Relaxed structures: Fm-3m Pt(111) on Fm-3m DyH2(111)

12 cells of Pt(111) on 7 of DyH2(111), with [1-21] along [2-31]; the film is strained by +0.3% and +0.3% in the plane and −0.2% along its normal. The learned potential PET-MAD placed the film on the substrate, for up to three pairs of terminations. DFT then relaxed up to 6 Å on each side of the interface, with the rest of the substrate held and the rest of the film rigid, and the same atoms of each slab alone.

The interface (Dy28H56Pt72), relaxed in r2SCAN+rVV10:
156
Lattice="-1.8273 9.4947 0 -7.309 -6.3298 0 0 0 38.4" pbc="T T F"
H -7.315 -4.216 7.391
H -5.488 -1.051 7.391
H -1.833 -1.051 7.391
H -7.315 2.114 7.391
H -3.661 2.114 7.391
H -5.488 5.279 7.391
H -1.833 5.279 7.391
Dy -5.489 -3.168 8.322
Dy -7.316 -0.003 8.322
Dy -3.662 -0.003 8.322
Dy -0.007 -0.003 8.322
Dy -5.489 3.161 8.322
Dy -1.835 3.162 8.322
Dy -3.662 6.326 8.322
H -7.321 -2.113 9.002
H -3.666 -2.113 9.002
H -5.493 1.052 9.002
H -1.839 1.052 9.002
H -7.321 4.217 9.002
H -3.666 4.217 9.002
H -1.839 7.382 9.002
H -5.49 -3.166 10.511
H -7.317 -0.001 10.511
H -3.663 -0.001 10.511
H -0.009 -0.001 10.511
H -5.49 3.164 10.511
H -1.836 3.164 10.511
H -3.663 6.329 10.511
Dy -7.316 -2.113 11.29
Dy -3.661 -2.113 11.29
Dy -5.489 1.052 11.29
Dy -1.834 1.052 11.29
Dy -7.316 4.216 11.29
Dy -3.661 4.216 11.29
Dy -1.834 7.381 11.29
H -7.317 -4.221 12.037
H -5.49 -1.056 12.037
H -1.835 -1.056 12.037
H -7.317 2.109 12.037
H -3.662 2.109 12.037
H -5.49 5.274 12.037
H -1.835 5.274 12.037
H -7.31 -2.101 13.484
H -3.653 -2.112 13.476
H -5.484 1.065 13.536
H -1.828 1.058 13.494
H -7.311 4.253 13.497
H -3.644 4.258 13.514
H -1.846 7.401 13.524
Dy -7.314 -4.21 14.248
Dy -7.312 2.144 14.22
Dy -3.641 2.131 14.223
Dy -5.467 -1.071 14.257
Dy -1.864 -1.044 14.271
Dy -5.471 5.293 14.282
Dy -1.796 5.282 14.272
H -5.489 -3.171 14.92
H -0.018 -0.002 14.938
H -7.272 0.057 14.93
H -3.718 0.069 14.908
H -5.477 3.146 14.94
H -1.843 3.188 14.94
H -3.629 6.342 14.949
H -3.682 -1.958 15.849
H -7.29 -2.026 15.941
H -1.902 1.078 16.003
H -7.298 4.222 16.043
H -3.735 4.254 16.185
H -1.786 7.362 16.262
H -7.333 -4.19 16.446
H -5.454 -0.838 16.436
H -7.157 2.008 16.42
H -3.855 2.078 16.43
H -1.769 -1.06 16.523
H -1.878 5.229 16.548
H -5.504 5.423 16.532
Dy -5.549 -3.075 17.207
Dy -7.348 -0.062 17.201
Dy -3.571 0.036 17.175
Dy -1.902 3.093 17.217
Dy -9.06 3.192 17.212
Dy -5.556 3.293 17.209
Dy -3.624 6.362 17.273
H -5.479 1.087 17.782
Pt -7.284 -4.26 19.427
Pt -5.468 1.023 19.437
Pt -6.41 -1.629 19.472
Pt -3.673 -1.236 19.531
Pt -2.691 1.516 19.469
Pt -7.305 3.139 19.488
Pt -4.477 -3.814 19.601
Pt -0.985 -0.604 19.634
Pt -8.296 0.559 19.629
Pt -4.417 3.672 19.606
Pt -1.78 4.254 19.66
Pt -3.638 6.275 19.908
Pt -5.199 -0.558 21.814
Pt -4.218 2.036 21.844
Pt -6.977 -5.815 21.888
Pt -6.09 -3.212 21.871
Pt -7.882 -1.053 21.933
Pt -2.468 -0.052 21.907
Pt -6.966 1.584 21.85
Pt -1.472 2.572 21.889
Pt -6.034 4.158 21.913
Pt -3.393 -2.687 22.012
Pt -3.276 4.667 22.038
Pt -2.42 7.403 22.034
Pt -5.763 -4.761 24.165
Pt -7.608 -2.666 24.17
Pt -4.902 -2.116 24.169
Pt -2.14 -1.604 24.222
Pt -6.687 0.001 24.162
Pt -3.97 0.482 24.156
Pt -1.205 1.011 24.169
Pt -8.48 2.112 24.184
Pt -5.751 2.605 24.159
Pt -3.024 3.086 24.189
Pt -4.857 5.233 24.221
Pt -2.104 5.783 24.229
Pt -7.284 -4.251 26.415
Pt -4.543 -3.724 26.415
Pt -6.371 -1.614 26.415
Pt -3.63 -1.086 26.415
Pt -0.889 -0.559 26.415
Pt -8.198 0.496 26.415
Pt -5.457 1.024 26.415
Pt -2.716 1.551 26.415
Pt -7.284 3.133 26.415
Pt -4.543 3.661 26.415
Pt -1.802 4.188 26.415
Pt -3.63 6.298 26.415
Pt -6.979 -5.834 28.657
Pt -6.066 -3.197 28.657
Pt -3.325 -2.669 28.657
Pt -7.893 -1.087 28.657
Pt -5.152 -0.559 28.657
Pt -2.411 -0.032 28.657
Pt -6.979 1.551 28.657
Pt -4.239 2.078 28.657
Pt -1.498 2.606 28.657
Pt -6.066 4.188 28.657
Pt -3.325 4.716 28.657
Pt -2.411 7.353 28.657
Pt -5.764 -4.778 30.939
Pt -7.592 -2.668 30.939
Pt -4.851 -2.141 30.939
Pt -2.11 -1.613 30.939
Pt -6.678 -0.031 30.939
Pt -3.937 0.497 30.939
Pt -1.196 1.024 30.939
Pt -8.505 2.079 30.939
Pt -5.764 2.607 30.939
Pt -3.023 3.134 30.939
Pt -4.851 5.244 30.939
Pt -2.11 5.772 30.939

The strained slab of Fm-3m Pt(111) alone (Pt72), relaxed in r2SCAN+rVV10:
72
Lattice="-1.8273 9.4947 0 -7.309 -6.3298 0 0 0 25.6" pbc="T T F"
Pt -7.32 -4.221 7.189
Pt -4.579 -3.693 7.189
Pt -6.407 -1.583 7.189
Pt -3.666 -1.056 7.189
Pt -0.925 -0.528 7.189
Pt -8.234 0.527 7.189
Pt -5.493 1.054 7.189
Pt -2.752 1.582 7.189
Pt -7.32 3.164 7.189
Pt -4.579 3.692 7.189
Pt -1.839 4.219 7.189
Pt -3.666 6.329 7.189
Pt -7.015 -5.804 9.463
Pt -6.101 -3.167 9.463
Pt -3.36 -2.639 9.463
Pt -7.928 -1.057 9.463
Pt -5.188 -0.53 9.463
Pt -2.447 -0.002 9.463
Pt -7.015 1.58 9.463
Pt -4.274 2.108 9.463
Pt -1.533 2.635 9.463
Pt -6.101 4.218 9.463
Pt -3.36 4.745 9.463
Pt -2.447 7.383 9.463
Pt -5.771 -4.758 11.697
Pt -7.599 -2.648 11.697
Pt -4.858 -2.121 11.697
Pt -2.117 -1.593 11.697
Pt -6.685 -0.011 11.697
Pt -3.944 0.516 11.697
Pt -1.203 1.044 11.697
Pt -8.512 2.099 11.697
Pt -5.771 2.626 11.697
Pt -3.031 3.154 11.697
Pt -4.858 5.264 11.697
Pt -2.117 5.791 11.697
Pt -7.282 -4.235 13.92
Pt -4.541 -3.708 13.92
Pt -6.368 -1.598 13.92
Pt -3.627 -1.07 13.92
Pt -0.887 -0.543 13.92
Pt -8.196 0.512 13.92
Pt -5.455 1.04 13.92
Pt -2.714 1.567 13.92
Pt -7.282 3.15 13.92
Pt -4.541 3.677 13.92
Pt -1.8 4.205 13.92
Pt -3.627 6.315 13.92
Pt -6.977 -5.818 16.162
Pt -6.064 -3.18 16.162
Pt -3.323 -2.653 16.162
Pt -7.891 -1.07 16.162
Pt -5.15 -0.543 16.162
Pt -2.409 -0.015 16.162
Pt -6.977 1.567 16.162
Pt -4.236 2.095 16.162
Pt -1.495 2.622 16.162
Pt -6.064 4.205 16.162
Pt -3.323 4.732 16.162
Pt -2.409 7.369 16.162
Pt -5.762 -4.762 18.444
Pt -7.589 -2.652 18.444
Pt -4.848 -2.124 18.444
Pt -2.108 -1.597 18.444
Pt -6.676 -0.014 18.444
Pt -3.935 0.513 18.444
Pt -1.194 1.041 18.444
Pt -8.503 2.095 18.444
Pt -5.762 2.623 18.444
Pt -3.021 3.151 18.444
Pt -4.848 5.26 18.444
Pt -2.108 5.788 18.444
